Relaxed structures from a DFT study of Sc on Ga's site at the intrinsic stacking fault on (111) in GaSb (F-43m)

They can include metastable forms and reference structures, such as a clean host or a free molecule. Learned potentials proposed many of the starting structures, and made any amorphous part.

A guest at one site (Ga95Sb96Sc), relaxed in r2SCAN:
192
Lattice="13.009 -7.5107 0 0 15.0215 0 0 0 28.3559" pbc="T T T"
Sb 6.503 -3.755 2.633
Sb 10.843 -3.757 2.64
Sb 0 0 2.637
Sb 4.336 0 2.637
Sb 8.671 0.001 2.633
Sb 2.168 3.755 2.637
Sb 6.502 3.754 2.64
Sb 10.842 3.756 2.633
Sb 0 7.509 2.633
Sb 4.336 7.509 2.633
Sb 8.674 7.512 2.633
Sb 2.168 11.268 2.64
Ga 8.671 -5.006 3.515
Ga 6.505 -1.252 3.519
Ga 10.839 -1.251 3.515
Ga 2.168 -1.249 3.525
Ga 0.003 2.502 3.525
Ga 4.334 2.502 3.525
Ga 8.675 2.505 3.515
Ga 2.168 6.259 3.519
Ga 6.507 6.26 3.515
Ga 10.841 6.259 3.519
Ga 0 10.012 3.515
Ga 4.336 10.012 3.515
Sb 8.668 -5.004 6.167
Sb 6.504 -1.252 6.173
Sb 2.168 -1.248 6.18
Sb 10.835 -1.25 6.167
Sb 0.004 2.501 6.18
Sb 4.332 2.501 6.18
Sb 8.677 2.507 6.167
Sb 2.168 6.258 6.173
Sb 6.51 6.261 6.167
Sb 10.841 6.259 6.173
Sb 0 10.008 6.167
Sb 4.335 10.008 6.167
Ga 10.835 -6.255 7.046
Ga 13.002 -2.5 7.047
Ga 6.511 1.256 7.046
Ga 4.343 5.01 7.046
Ga 0.001 12.51 7.046
Ga 4.336 12.511 7.047
Ga 8.672 -2.503 7.058
Ga 2.168 1.252 7.087
Ga 10.841 1.252 7.054
Ga 8.674 5.008 7.057
Ga 2.168 8.761 7.058
Ga 6.505 8.762 7.054
Sb 8.672 -2.504 9.712
Sb 12.995 -2.495 9.696
Sb 2.168 1.251 9.746
Sb 6.519 1.259 9.696
Sb 10.84 1.251 9.707
Sb 4.349 5.016 9.696
Sb 8.673 5.007 9.712
Sb 13.007 4.99 9.696
Sb 2.168 8.762 9.712
Sb 6.504 8.762 9.707
Sb 10.825 8.77 9.696
Sb 4.337 12.501 9.696
Ga 10.84 -3.755 10.603
Ga 4.372 -0.02 10.57
Ga 8.677 0 10.6
Ga 13.006 0.004 10.599
Ga 2.168 3.796 10.57
Ga 6.506 3.756 10.603
Ga 10.839 3.751 10.6
Ga 4.339 7.514 10.6
Ga 8.668 7.511 10.6
Ga 12.974 7.49 10.569
Ga 2.168 11.264 10.603
Ga 6.507 11.262 10.599
Sb 4.469 -0.077 13.221
Sb 2.168 3.909 13.221
Sb 12.873 7.432 13.221
Sb 10.846 -3.758 13.274
Sb 8.705 -0.009 13.27
Sb 12.999 0.033 13.27
Sb 10.816 3.731 13.27
Sb 6.5 3.753 13.274
Sb 4.345 7.543 13.27
Sb 8.639 7.502 13.27
Sb 6.528 11.24 13.27
Sb 2.168 11.271 13.274
Sc 2.166 1.251 14.131
Ga 8.677 -2.507 14.166
Ga 12.989 -2.454 14.167
Ga 6.556 1.244 14.167
Ga 10.84 1.252 14.178
Ga 8.667 5.004 14.166
Ga 12.975 4.965 14.167
Ga 4.355 5.056 14.167
Ga 2.167 8.768 14.166
Ga 6.504 8.762 14.178
Ga 10.787 8.754 14.167
Ga 4.369 12.476 14.167
Sb 4.342 -2.502 16.838
Sb 8.674 -2.504 16.835
Sb 6.507 1.248 16.838
Sb 10.842 1.252 16.843
Sb 0.004 5.011 16.838
Sb 4.334 5.011 16.838
Sb 8.673 5.007 16.835
Sb 13.005 5.009 16.838
Sb 2.169 8.764 16.835
Sb 6.505 8.763 16.843
Sb 10.84 8.758 16.838
Sb 2.169 1.252 16.948
Ga 6.507 -3.754 17.729
Ga 10.843 -3.755 17.72
Ga 8.674 -0.001 17.729
Ga 6.505 3.755 17.72
Ga 10.84 3.757 17.729
Ga 0.003 7.513 17.729
Ga 4.336 7.513 17.728
Ga 8.674 7.51 17.729
Ga 2.169 11.268 17.72
Ga 4.353 -0.008 17.763
Ga 2.169 3.774 17.763
Ga 12.995 7.503 17.764
Sb 6.508 -3.756 20.382
Sb 10.842 -3.756 20.375
Sb 4.351 -0.009 20.408
Sb 8.675 -0.003 20.382
Sb 2.168 3.772 20.408
Sb 6.503 3.755 20.375
Sb 10.838 3.755 20.382
Sb 0.001 7.514 20.382
Sb 4.335 7.514 20.382
Sb 8.671 7.508 20.382
Sb 12.994 7.502 20.408
Sb 2.168 11.267 20.375
Ga 8.676 -5.009 21.262
Ga 13.008 -5.006 21.266
Ga 6.517 -1.259 21.281
Ga 10.844 -1.253 21.262
Ga 4.339 2.505 21.266
Ga 8.671 2.502 21.262
Ga 2.169 6.273 21.281
Ga 6.502 6.258 21.262
Ga 10.829 6.252 21.281
Ga 0 10.018 21.262
Ga 4.337 10.018 21.262
Ga 2.169 13.768 21.266
Sb 8.674 -5.008 23.917
Sb 6.511 -1.255 23.931
Sb 10.842 -1.253 23.917
Sb -0.001 2.504 23.92
Sb 4.338 2.504 23.92
Sb 8.671 2.503 23.917
Sb 2.168 6.266 23.931
Sb 6.503 6.258 23.917
Sb 10.835 6.255 23.931
Sb 0 10.016 23.917
Sb 4.336 10.016 23.917
Sb 2.168 13.768 23.92
Ga 10.841 -6.259 24.803
Ga 4.337 -2.504 24.803
Ga 8.679 -2.507 24.807
Ga 2.169 1.252 24.8
Ga 6.505 1.252 24.803
Ga 10.841 1.252 24.798
Ga 0 5.008 24.803
Ga 4.337 5.008 24.803
Ga 8.667 5.004 24.807
Ga 2.169 8.769 24.807
Ga 6.505 8.763 24.798
Ga 0 12.518 24.803
Sb 10.841 -6.259 27.457
Sb 4.336 -2.504 27.457
Sb 8.676 -2.506 27.459
Sb 2.168 1.252 27.455
Sb 6.504 1.252 27.457
Sb 10.841 1.252 27.453
Sb 0 5.007 27.457
Sb 4.336 5.007 27.457
Sb 8.669 5.005 27.46
Sb 2.168 8.766 27.459
Sb 6.504 8.762 27.453
Sb 0 12.518 27.457
Ga 6.505 -3.755 28.336
Ga 10.844 -3.757 28.343
Ga 0.001 0 28.339
Ga 4.336 0 28.339
Ga 8.673 0 28.336
Ga 2.169 3.755 28.339
Ga 6.502 3.754 28.343
Ga 10.841 3.755 28.336
Ga 0 7.511 28.336
Ga 4.337 7.511 28.336
Ga 8.673 7.511 28.336
Ga 2.168 11.269 28.343

A guest at one site (Ga95Sb96Sc), relaxed in r2SCAN:
192
Lattice="13.009 -7.5107 0 0 15.0215 0 0 0 28.3559" pbc="T T T"
Sb 10.841 -3.756 2.632
Sb 6.494 -3.75 2.623
Sb 0 0 2.637
Sb 4.336 0 2.632
Sb 8.673 0 2.636
Sb 2.169 3.754 2.632
Sb 6.515 3.761 2.623
Sb 10.842 3.755 2.632
Sb 0 7.498 2.623
Sb 4.336 7.511 2.636
Sb 8.674 7.511 2.632
Sb 2.168 11.266 2.632
Ga 8.661 -5 3.495
Ga 2.169 -1.252 3.521
Ga 10.84 -1.255 3.518
Ga 6.503 -1.249 3.518
Ga 0.001 2.504 3.521
Ga 4.349 2.511 3.494
Ga 8.676 2.504 3.518
Ga 2.17 6.256 3.518
Ga 6.507 6.261 3.518
Ga 10.841 6.259 3.521
Ga 0.001 10 3.495
Ga 4.334 10.015 3.518
Sb 8.65 -4.994 6.142
Sb 4.359 2.516 6.141
Sb 0 9.988 6.142
Sb 2.169 -1.252 6.175
Sb 6.502 -1.25 6.173
Sb 10.841 -1.255 6.173
Sb 0 2.504 6.175
Sb 8.676 2.505 6.173
Sb 2.168 6.255 6.173
Sb 6.508 6.26 6.173
Sb 10.84 6.258 6.175
Sb 4.333 10.016 6.173
Ga 10.81 -6.241 7.02
Ga 2.2 1.27 7.019
Ga 0.001 12.482 7.02
Ga 4.336 -2.503 7.063
Ga 8.67 -2.501 7.056
Ga 10.841 1.248 7.056
Ga 6.509 1.253 7.055
Ga 0.001 5.006 7.063
Ga 4.34 5.01 7.055
Ga 8.674 5.008 7.063
Ga 2.17 8.759 7.056
Ga 6.501 8.764 7.056
Sb 10.725 -6.192 9.662
Sb 4.332 -2.502 9.718
Sb 8.65 -2.483 9.711
Sb 10.836 1.222 9.711
Sb 2.285 1.319 9.661
Sb 6.533 1.262 9.711
Sb 0 5.001 9.718
Sb 4.359 5.026 9.711
Sb 8.677 5.009 9.718
Sb 2.175 8.732 9.711
Sb 6.477 8.773 9.711
Sb 0 12.384 9.661
Ga 6.499 -3.752 10.607
Ga 10.81 -3.721 10.602
Sc 0.001 0 10.621
Ga 4.382 0.009 10.602
Ga 8.673 0 10.608
Ga 10.826 3.712 10.602
Ga 2.199 3.79 10.602
Ga 6.511 3.759 10.607
Ga 0.001 7.503 10.607
Ga 4.337 7.51 10.608
Ga 8.628 7.519 10.602
Ga 2.183 11.222 10.602
Sb 6.504 -3.756 13.277
Sb 10.837 -3.758 13.276
Sb 4.336 0.004 13.276
Sb 8.672 -0.001 13.276
Sb 2.172 3.753 13.276
Sb 6.505 3.755 13.277
Sb 10.844 3.753 13.276
Sb 0 7.51 13.277
Sb 4.336 7.51 13.276
Sb 8.672 7.515 13.276
Sb 2.164 11.263 13.276
Sb -0.001 -0.001 13.419
Ga 4.334 -2.504 14.165
Ga 8.672 -2.504 14.17
Ga 2.188 1.263 14.217
Ga 6.504 1.25 14.17
Ga 10.839 1.251 14.169
Ga -0.001 5.004 14.165
Ga 4.335 5.007 14.17
Ga 8.673 5.007 14.165
Ga 2.168 8.761 14.17
Ga 6.503 8.761 14.169
Ga 10.818 8.774 14.217
Ga -0.001 12.492 14.217
Sb 4.335 -2.502 16.837
Sb 8.672 -2.502 16.839
Sb 10.841 1.249 16.839
Sb 6.508 1.253 16.839
Sb 0.001 5.005 16.837
Sb 4.339 5.009 16.839
Sb 8.676 5.009 16.837
Sb 2.169 8.76 16.839
Sb 6.503 8.764 16.839
Sb 10.826 -6.25 16.875
Sb 2.185 1.261 16.875
Sb 0.001 12.5 16.875
Ga 6.504 -3.754 17.725
Ga 10.84 -3.743 17.74
Ga 0.001 0.001 17.723
Ga 4.349 -0.003 17.74
Ga 8.674 0.001 17.727
Ga 10.834 3.748 17.74
Ga 2.172 3.767 17.74
Ga 6.508 3.757 17.725
Ga 0.001 7.509 17.725
Ga 4.338 7.511 17.727
Ga 8.663 7.508 17.74
Ga 2.179 11.259 17.74
Sb 6.505 -3.756 20.378
Sb 10.841 -3.75 20.389
Sb 0 0 20.376
Sb 4.341 -0.003 20.388
Sb 8.673 0 20.379
Sb 2.168 3.761 20.388
Sb 6.504 3.755 20.378
Sb 10.836 3.753 20.389
Sb 0 7.511 20.378
Sb 4.336 7.511 20.379
Sb 8.668 7.508 20.389
Sb 2.173 11.263 20.389
Ga 8.673 -5.007 21.262
Ga 2.168 -1.251 21.262
Ga 6.509 -1.254 21.267
Ga 10.841 -1.247 21.267
Ga 0.001 2.502 21.262
Ga 4.337 2.504 21.262
Ga 8.669 2.501 21.267
Ga 2.169 6.264 21.267
Ga 6.501 6.256 21.267
Ga 10.843 6.26 21.262
Ga 0.001 10.014 21.262
Ga 4.341 10.012 21.267
Sb 8.673 -5.007 23.917
Sb 2.167 -1.251 23.915
Sb 6.507 -1.253 23.919
Sb 10.841 -1.25 23.919
Sb 0 2.502 23.915
Sb 4.337 2.503 23.917
Sb 8.671 2.502 23.919
Sb 2.169 6.261 23.919
Sb 6.503 6.258 23.919
Sb 10.842 6.259 23.915
Sb 0 10.014 23.917
Sb 4.338 10.013 23.919
Ga 10.842 -6.259 24.799
Ga 4.336 -2.503 24.795
Ga 8.675 -2.504 24.801
Ga 2.169 1.252 24.799
Ga 6.504 1.251 24.801
Ga 10.841 1.253 24.801
Ga 0.001 5.006 24.795
Ga 4.336 5.007 24.801
Ga 8.674 5.008 24.795
Ga 2.169 8.764 24.801
Ga 6.506 8.762 24.801
Ga 0.001 12.518 24.799
Sb 4.334 -2.502 27.447
Sb 0 5.004 27.447
Sb 8.676 5.009 27.447
Sb 10.841 -6.259 27.453
Sb 8.673 -2.504 27.454
Sb 2.168 1.251 27.453
Sb 6.505 1.252 27.454
Sb 10.841 1.252 27.454
Sb 4.336 5.007 27.454
Sb 2.169 8.762 27.454
Sb 6.505 8.762 27.454
Sb 0 12.518 27.453
Ga 6.5 -3.753 28.328
Ga 10.842 -3.755 28.335
Ga 0.001 0 28.338
Ga 4.336 -0.001 28.335
Ga 8.673 0 28.338
Ga 2.168 3.755 28.335
Ga 6.51 3.758 28.328
Ga 10.841 3.756 28.335
Ga 0.001 7.505 28.328
Ga 4.337 7.511 28.338
Ga 8.674 7.51 28.335
Ga 2.169 11.267 28.335

A guest at one site (Ga95Sb96Sc), relaxed in r2SCAN:
192
Lattice="13.009 -7.5107 0 0 15.0215 0 0 0 28.3559" pbc="T T T"
Sb 6.508 -3.757 2.643
Sb 10.841 -3.756 2.64
Sb 0 0 2.638
Sb 4.336 0 2.64
Sb 8.673 0 2.636
Sb 2.168 3.754 2.64
Sb 6.501 3.753 2.643
Sb 10.841 3.756 2.64
Sb 0 7.514 2.643
Sb 4.336 7.51 2.636
Sb 8.673 7.511 2.64
Sb 2.168 11.266 2.64
Ga 8.675 -5.009 3.527
Ga 2.168 -1.251 3.523
Ga 6.505 -1.251 3.52
Ga 10.841 -1.252 3.52
Ga 0 2.502 3.523
Ga 4.334 2.502 3.527
Ga 8.673 2.503 3.52
Ga 2.169 6.259 3.52
Ga 6.504 6.259 3.52
Ga 10.842 6.259 3.523
Ga 0 10.017 3.527
Ga 4.337 10.014 3.52
Sb 8.676 -5.009 6.181
Sb 2.167 -1.251 6.178
Sb 6.505 -1.251 6.173
Sb 10.84 -1.253 6.173
Sb 0 2.502 6.178
Sb 4.334 2.502 6.181
Sb 8.674 2.502 6.173
Sb 2.17 6.258 6.173
Sb 6.505 6.26 6.173
Sb 10.842 6.259 6.178
Sb 0 10.017 6.181
Sb 4.336 10.013 6.173
Ga 10.844 -6.26 7.067
Ga 4.338 -2.504 7.053
Ga 8.672 -2.503 7.056
Ga 2.167 1.25 7.067
Ga 6.507 1.253 7.056
Ga 10.842 1.25 7.056
Ga 0.001 5.008 7.053
Ga 4.339 5.008 7.056
Ga 8.673 5.007 7.053
Ga 2.169 8.761 7.056
Ga 6.504 8.764 7.056
Ga 0.001 12.521 7.067
Sb 10.844 -6.261 9.721
Sb 4.34 -2.506 9.704
Sb 8.67 -2.502 9.707
Sb 2.165 1.25 9.721
Sb 10.841 1.248 9.707
Sb 6.508 1.253 9.707
Sb 0 5.011 9.704
Sb 4.339 5.009 9.707
Sb 8.67 5.005 9.704
Sb 2.169 8.759 9.707
Sb 6.502 8.764 9.707
Sb 0 12.521 9.721
Ga 6.506 -3.756 10.6
Ga 10.841 -3.749 10.589
Ga 0.001 0 10.63
Ga 4.343 -0.002 10.589
Ga 8.674 0 10.598
Ga 2.17 3.762 10.589
Ga 6.505 3.755 10.599
Ga 10.837 3.752 10.589
Ga 0.001 7.512 10.6
Ga 4.337 7.511 10.598
Ga 8.668 7.508 10.589
Ga 2.174 11.262 10.589
Sb 6.507 -3.757 13.27
Sb 10.841 -3.739 13.255
Sb 0 0 13.306
Sb 4.351 -0.008 13.255
Sb 8.673 0 13.266
Sb 10.827 3.746 13.255
Sb 2.169 3.772 13.255
Sb 6.503 3.754 13.27
Sb 0 7.512 13.27
Sb 4.337 7.51 13.266
Sb 8.658 7.502 13.255
Sb 2.183 11.257 13.255
Ga 10.805 -6.239 14.134
Ga 2.203 1.271 14.134
Ga 0 12.476 14.134
Ga 4.338 -2.506 14.165
Ga 8.671 -2.5 14.163
Ga 10.838 1.248 14.163
Ga 6.508 1.25 14.163
Ga 0 5.009 14.165
Ga 4.338 5.01 14.163
Ga 8.67 5.005 14.165
Ga 2.171 8.758 14.163
Ga 6.5 8.761 14.163
Sb 10.7 -6.177 16.783
Sb 4.334 -2.502 16.834
Sb 8.649 -2.478 16.832
Sb 10.833 1.219 16.832
Sb 2.311 1.334 16.784
Sb 6.539 1.261 16.832
Sb 0.001 5.003 16.834
Sb 4.362 5.032 16.832
Sb 8.677 5.009 16.833
Sb 2.179 8.729 16.832
Sb 6.472 8.771 16.833
Sb 0.001 12.354 16.783
Ga 6.5 -3.752 17.724
Ga 10.81 -3.71 17.725
Sc 0.001 0 17.657
Ga 4.392 0.005 17.725
Ga 8.673 0.001 17.735
Ga 10.819 3.706 17.724
Ga 2.201 3.801 17.725
Ga 6.511 3.759 17.724
Ga 0.001 7.505 17.724
Ga 4.337 7.511 17.735
Ga 8.619 7.516 17.725
Ga 2.193 11.216 17.725
Sb 6.503 -3.754 20.378
Sb 10.84 -3.755 20.38
Sb 4.338 0 20.38
Sb 8.673 0 20.385
Sb 2.169 3.756 20.38
Sb 6.507 3.757 20.378
Sb 10.841 3.755 20.38
Sb 0 7.508 20.378
Sb 4.337 7.511 20.385
Sb 8.673 7.511 20.38
Sb 2.169 11.265 20.38
Sb 0 0 20.479
Ga 8.671 -5.006 21.261
Ga 2.181 -1.259 21.296
Ga 6.504 -1.251 21.266
Ga 10.842 -1.253 21.266
Ga 0.001 2.518 21.296
Ga 4.339 2.505 21.261
Ga 8.674 2.505 21.266
Ga 2.169 6.258 21.266
Ga 6.507 6.259 21.266
Ga 10.83 6.252 21.297
Ga 0.001 10.012 21.261
Ga 4.336 10.016 21.266
Sb 8.672 -5.007 23.917
Sb 2.182 -1.26 23.943
Sb 6.506 -1.254 23.921
Sb 10.841 -1.25 23.921
Sb 0 2.52 23.943
Sb 4.337 2.504 23.917
Sb 8.67 2.503 23.921
Sb 2.167 6.261 23.921
Sb 6.503 6.257 23.921
Sb 10.827 6.251 23.943
Sb 0 10.014 23.916
Sb 4.338 10.014 23.921
Ga 10.839 -6.258 24.804
Ga 4.348 -2.51 24.819
Ga 8.675 -2.504 24.803
Ga 2.17 1.253 24.804
Ga 6.503 1.25 24.803
Ga 10.841 1.254 24.803
Ga 0 5.02 24.819
Ga 4.335 5.007 24.803
Ga 8.662 5.001 24.819
Ga 2.169 8.765 24.803
Ga 6.506 8.761 24.803
Ga 0 12.516 24.804
Sb 10.84 -6.259 27.458
Sb 4.341 -2.507 27.469
Sb 8.673 -2.505 27.457
Sb 2.169 1.252 27.458
Sb 6.503 1.251 27.457
Sb 10.841 1.253 27.457
Sb 0 5.013 27.469
Sb 4.335 5.006 27.457
Sb 8.667 5.004 27.469
Sb 2.168 8.763 27.457
Sb 6.505 8.762 27.457
Sb 0 12.517 27.458
Ga 6.51 -3.758 28.347
Ga 10.841 -3.755 28.343
Ga 0 0 28.339
Ga 4.337 0 28.343
Ga 8.673 0 28.338
Ga 2.169 3.755 28.343
Ga 6.5 3.752 28.347
Ga 10.841 3.755 28.343
Ga 0 7.517 28.347
Ga 4.336 7.511 28.338
Ga 8.673 7.511 28.343
Ga 2.168 11.266 28.343

A guest at one site (Ga95Sb96Sc), relaxed in r2SCAN:
192
Lattice="13.009 -7.5107 0 0 15.0215 0 0 0 28.3559" pbc="T T T"
Ga 4.358 -0.012 0.032
Ga 2.169 3.781 0.033
Ga 12.989 7.499 0.033
Sb 6.507 -3.756 2.642
Sb 10.84 -3.755 2.64
Sb 8.675 -0.002 2.642
Sb 6.505 3.756 2.64
Sb 10.838 3.754 2.642
Sb 0.001 7.513 2.642
Sb 4.336 7.513 2.642
Sb 8.671 7.509 2.643
Sb 2.168 11.266 2.64
Sb 4.355 -0.011 2.676
Sb 2.168 3.777 2.676
Sb 12.991 7.5 2.676
Ga 8.675 -5.009 3.525
Ga 13.007 -5.005 3.529
Ga 6.521 -1.261 3.546
Ga 10.844 -1.252 3.525
Ga 4.339 2.505 3.529
Ga 8.672 2.502 3.525
Ga 10.826 6.25 3.546
Ga 2.169 6.278 3.546
Ga 6.503 6.259 3.525
Ga -0.001 10.017 3.525
Ga 4.338 10.017 3.525
Ga 2.169 13.767 3.529
Sb 8.673 -5.007 6.18
Sb 13.008 -5.006 6.183
Sb 2.168 -1.253 6.183
Sb 6.511 -1.256 6.195
Sb 10.842 -1.252 6.18
Sb 4.337 2.505 6.183
Sb 8.672 2.503 6.18
Sb 2.168 6.267 6.195
Sb 6.504 6.259 6.18
Sb 10.834 6.255 6.195
Sb 0 10.016 6.18
Sb 4.336 10.016 6.18
Ga 10.84 -6.258 7.066
Ga 4.337 -2.504 7.066
Ga 8.679 -2.507 7.071
Ga 2.168 1.252 7.063
Ga 6.506 1.252 7.066
Ga 10.841 1.252 7.061
Ga 0 5.009 7.066
Ga 4.337 5.009 7.066
Ga 8.667 5.004 7.071
Ga 2.169 8.77 7.07
Ga 6.505 8.763 7.061
Ga 0 12.517 7.066
Sb 10.841 -6.258 9.718
Sb 4.336 -2.504 9.718
Sb 8.675 -2.505 9.721
Sb 2.168 1.252 9.715
Sb 6.504 1.252 9.718
Sb 10.841 1.252 9.712
Sb -0.001 5.007 9.717
Sb 4.336 5.007 9.717
Sb 8.669 5.006 9.721
Sb 2.168 8.766 9.721
Sb 6.504 8.763 9.712
Sb 0 12.518 9.718
Ga 6.505 -3.756 10.601
Ga 10.843 -3.756 10.608
Ga 0.001 0.001 10.603
Ga 4.336 0.001 10.603
Ga 8.674 0.001 10.601
Ga 2.168 3.756 10.603
Ga 6.503 3.755 10.608
Ga 10.841 3.755 10.601
Ga -0.001 7.512 10.601
Ga 4.338 7.512 10.601
Ga 8.672 7.512 10.601
Ga 2.168 11.268 10.608
Sb 10.84 -3.755 13.275
Sb 0 0 13.272
Sb 4.335 0 13.272
Sb 8.673 0.002 13.269
Sb 13.006 -0.001 13.269
Sb 2.168 3.754 13.271
Sb 6.505 3.755 13.275
Sb 10.842 3.754 13.269
Sb 4.338 7.51 13.269
Sb 8.672 7.513 13.269
Sb 2.168 11.265 13.275
Sb 6.502 11.264 13.269
Ga 4.336 -2.504 14.162
Ga 8.667 -2.502 14.156
Ga 2.167 1.251 14.165
Ga 6.503 1.25 14.162
Ga 10.84 1.251 14.163
Ga 0 5.007 14.162
Ga 4.334 5.007 14.162
Ga 8.676 5.009 14.156
Ga 13.007 5.007 14.162
Ga 2.167 8.757 14.156
Ga 6.503 8.762 14.163
Ga 10.84 8.761 14.162
Sb 10.842 -6.258 16.829
Sb 4.337 -2.504 16.829
Sb 8.664 -2.497 16.821
Sb 2.169 1.252 16.834
Sb 6.505 1.253 16.829
Sb 10.842 1.252 16.831
Sb 0.001 5.007 16.829
Sb 4.338 5.007 16.829
Sb 8.684 5.013 16.821
Sb 2.17 8.751 16.82
Sb 6.506 8.763 16.831
Sb 0.002 12.518 16.829
Ga 6.504 -3.755 17.718
Ga 10.831 -3.748 17.697
Ga 0.001 0 17.722
Ga 4.339 0 17.721
Ga 8.673 0.003 17.718
Ga 2.17 3.756 17.721
Ga 6.518 3.763 17.697
Ga 10.846 3.756 17.718
Ga 0.001 7.509 17.718
Ga 4.34 7.509 17.718
Ga 8.676 7.514 17.718
Ga 2.17 11.253 17.697
Sb 10.819 -3.743 20.342
Sb 6.526 3.767 20.342
Sb 2.169 11.24 20.342
Sb 6.503 -3.755 20.371
Sb 0 -0.001 20.373
Sb 4.337 -0.001 20.373
Sb 8.671 0.001 20.371
Sb 2.169 3.755 20.373
Sb 10.844 3.756 20.371
Sb 0 7.508 20.371
Sb 4.337 7.508 20.371
Sb 8.675 7.512 20.371
Ga 12.98 -4.99 21.219
Ga 4.367 2.52 21.219
Ga 2.169 13.734 21.219
Ga 8.67 -5.007 21.254
Ga 6.506 -1.252 21.258
Ga 10.839 -1.249 21.254
Ga 8.677 2.504 21.254
Ga 2.169 6.259 21.257
Ga 6.508 6.261 21.254
Ga 10.842 6.258 21.258
Ga 0 10.011 21.254
Ga 4.339 10.01 21.254
Sb 12.89 -4.939 23.862
Sb 6.502 -1.251 23.914
Sb 10.819 -1.231 23.911
Sb 8.701 2.512 23.911
Sb 13.004 2.474 23.911
Sb 4.456 2.572 23.862
Sb 2.168 6.255 23.913
Sb 6.527 6.278 23.911
Sb 10.844 6.26 23.914
Sb 4.344 9.984 23.911
Sb 8.645 10.023 23.911
Sb 2.169 13.63 23.862
Ga 8.668 -2.5 24.801
Ga 12.981 -2.467 24.796
Sc 2.169 1.25 24.804
Ga 6.551 1.258 24.797
Ga 10.841 1.252 24.806
Ga 4.365 5.044 24.797
Ga 8.679 5.01 24.802
Ga 12.992 4.964 24.797
Ga 2.169 8.755 24.801
Ga 6.506 8.762 24.806
Ga 10.796 8.768 24.797
Ga 4.355 12.474 24.797
Sb 10.842 -6.259 27.457
Sb 4.336 -2.504 27.456
Sb 8.672 -2.503 27.457
Sb 6.505 1.252 27.457
Sb 10.841 1.252 27.46
Sb 0 5.006 27.456
Sb 4.337 5.006 27.457
Sb 8.675 5.008 27.457
Sb 2.169 8.76 27.456
Sb 6.505 8.763 27.46
Sb 0.001 12.518 27.457
Sb 2.169 1.252 27.61
Ga 6.504 -3.754 28.342
Ga 10.84 -3.755 28.34
Ga 8.672 0.001 28.342
Ga 6.507 3.756 28.34
Ga 10.844 3.757 28.342
Ga 0.001 7.509 28.342
Ga 4.338 7.509 28.342
Ga 8.676 7.512 28.342
Ga 2.169 11.264 28.34
